Relaxed crystal structures

Fe8Co2Ge (C2/m), relaxed in r2SCAN:
{"group": "C2/m", "cell": {"a": 13.506, "b": 4.06, "c": 4.717, "beta": 89.73}, "sites": [["Ge", "2a", 0, 0, 0], ["Fe", "4i", 0.8156, 0, 0.0874], ["Co", "4i", 0.6359, 0, 0.1805], ["Fe", "4i", 0.4535, 0, 0.2749], ["Fe", "4i", 0.2729, 0, 0.369], ["Fe", "4i", 0.0926, 0, 0.463]]}

Mn3Co4Ge (R-3m), relaxed in r2SCAN:
{"group": "R-3m", "cell": {"a": 4.016, "c": 19.727}, "sites": [["Ge", "3a", 0, 0, 0], ["Mn", "3b", 0, 0, 0.5], ["Mn", "6c", 0, 0, 0.2497], ["Co", "6c", 0, 0, 0.1251], ["Co", "6c", 0, 0, 0.3755]]}
